Relaxed structures: P4mm BaTiO3(100) on P4/nmm LaOF(001)

1 cell of BaTiO3(100) on 1 of LaOF(001), with [001] along [100]; the film is strained by +2.1% and +0.5% in the plane and −0.6% along its normal. The learned potential PET-MAD placed the film on the substrate, for up to three pairs of terminations. DFT then relaxed up to 6 Å on each side of the interface, with the rest of the substrate held and the rest of the film rigid, and the same atoms of each slab alone.

The interface (5 Ba, 8 F, 8 La, 23 O and 5 Ti atoms), relaxed in r2SCAN+rVV10:
49
Lattice="4.0587 0 0 0 4.0587 0 0 0 56" pbc="T T F"
F 0.025 4.056 7.292
La 4.057 2.022 8.648
O 2.029 2.029 9.803
O 4.058 0.001 10.043
La 2.024 4.058 11.182
F 0 0 12.843
F 2.029 2.029 12.843
La 0 2.029 14.487
O 0 0 15.742
O 2.029 2.029 15.742
La 2.029 0 16.996
F 0 0 18.64
F 2.029 2.029 18.64
La 0 2.029 20.284
O 0 0 21.539
O 2.029 2.029 21.539
La 2.029 0 22.793
F 0 0 24.437
F 2.029 2.029 24.437
La 0.005 2.029 26.086
O 0.009 0.007 27.326
O 2.028 2.025 27.326
La 2.056 4.033 28.566
F 3.99 2.117 29.19
O 0.014 0.074 30.988
O 1.976 2.038 30.987
Ti 0.155 1.894 31.076
Ba 2.116 3.993 32.949
O 0.001 2.049 32.998
O 0.031 0.054 34.961
Ti 0.15 1.9 34.971
O 1.998 2.021 34.961
O 0.009 2.041 36.932
Ba 2.115 3.996 36.93
O 0.027 0.058 38.909
Ti 0.148 1.898 38.907
O 1.996 2.042 38.908
O 0.009 2.041 40.886
Ba 2.115 3.996 40.884
O 0.027 0.058 42.863
Ti 0.148 1.898 42.861
O 1.996 2.042 42.862
O 0.007 2.043 44.82
Ba 2.116 3.993 44.812
O 0.039 0.03 46.831
Ti 0.13 1.92 46.846
O 2.022 2.011 46.831
O 0.001 2.048 48.726
Ba 2.13 3.983 48.669

The strained slab of P4mm BaTiO3(100) alone (5 Ba, 15 O and 5 Ti atoms), relaxed in r2SCAN+rVV10:
25
Lattice="4.0587 0 0 0 4.0587 0 0 0 30.72" pbc="T T F"
O 0 0.106 6.511
O 1.954 2.06 6.511
Ti 0.157 1.903 6.621
Ba 2.116 4.003 8.391
O 0.018 2.043 8.482
O 0.041 0.053 10.458
Ti 0.166 1.894 10.474
O 2.008 2.02 10.458
O 0.021 2.037 12.424
Ba 2.128 3.992 12.422
O 0.04 0.054 14.4
Ti 0.161 1.894 14.398
O 2.009 2.038 14.4
O 0.021 2.037 16.378
Ba 2.128 3.992 16.376
O 0.04 0.054 18.354
Ti 0.161 1.894 18.352
O 2.009 2.038 18.354
O 0.02 2.039 20.312
Ba 2.129 3.989 20.304
O 0.052 0.026 22.323
Ti 0.143 1.916 22.337
O 2.034 2.007 22.323
O 0.014 2.044 24.217
Ba 2.142 3.979 24.161

The interface (5 Ba, 8 F, 8 La, 23 O and 5 Ti atoms), relaxed in r2SCAN+rVV10:
49
Lattice="4.0587 0 0 0 4.0587 0 0 0 56" pbc="T T F"
F 0.025 4.056 6.869
La 4.057 2.022 8.225
O 2.029 2.029 9.38
O 4.058 0.001 9.62
La 2.024 4.058 10.759
F 0 0 12.42
F 2.029 2.029 12.42
La 0 2.029 14.064
O 0 0 15.319
O 2.029 2.029 15.319
La 2.029 0 16.573
F 0 0 18.217
F 2.029 2.029 18.217
La 0 2.029 19.861
O 0 0 21.116
O 2.029 2.029 21.116
La 2.029 0 22.37
F 0 0 24.014
F 2.029 2.029 24.014
La 0.005 2.03 25.667
O 0.017 0.002 26.92
O 2.016 2.03 26.897
La 2.099 4.055 28.145
F 3.795 2.05 28.92
O 2.03 0.018 31.217
Ba 0.063 1.995 31.386
O 4.03 0.002 33.205
O 2.062 2.086 33.206
Ti 2.146 3.969 33.169
O 2.024 0.031 35.18
Ba 0.067 1.99 35.202
O 4.01 0.033 37.152
O 2.041 2.108 37.152
Ti 2.162 3.948 37.15
O 2.023 0.033 39.129
Ba 0.07 1.987 39.127
O 4.01 0.033 41.106
O 2.041 2.108 41.106
Ti 2.162 3.948 41.104
O 2.023 0.033 43.083
Ba 0.07 1.987 43.081
O 4.005 0.02 45.048
O 2.038 2.112 45.047
Ti 2.167 3.945 45.031
O 2.021 0.036 47.02
Ba 0.064 1.991 47.112
Ti 2.161 3.954 48.886
O 3.955 0.052 49.002
O 2.004 2.16 49.003

The strained slab of P4mm BaTiO3(100) alone (5 Ba, 15 O and 5 Ti atoms), relaxed in r2SCAN+rVV10:
25
Lattice="4.0587 0 0 0 4.0587 0 0 0 30.72" pbc="T T F"
O 2.014 0.042 6.498
Ba 0.069 1.988 6.558
O 4.032 0.009 8.396
O 2.048 2.083 8.397
Ti 2.134 3.981 8.38
O 2.018 0.038 10.402
Ba 0.062 1.994 10.419
O 4.005 0.039 12.367
O 2.036 2.113 12.367
Ti 2.157 3.954 12.365
O 2.017 0.038 14.344
Ba 0.065 1.992 14.343
O 4.005 0.039 16.321
O 2.036 2.113 16.321
Ti 2.157 3.954 16.319
O 2.017 0.038 18.298
Ba 0.065 1.992 18.297
Ti 2.161 3.95 20.246
O 3.999 0.025 20.263
O 2.032 2.118 20.263
O 2.015 0.042 22.235
Ba 0.059 1.996 22.327
Ti 2.155 3.959 24.101
O 3.95 0.058 24.218
O 1.999 2.166 24.218
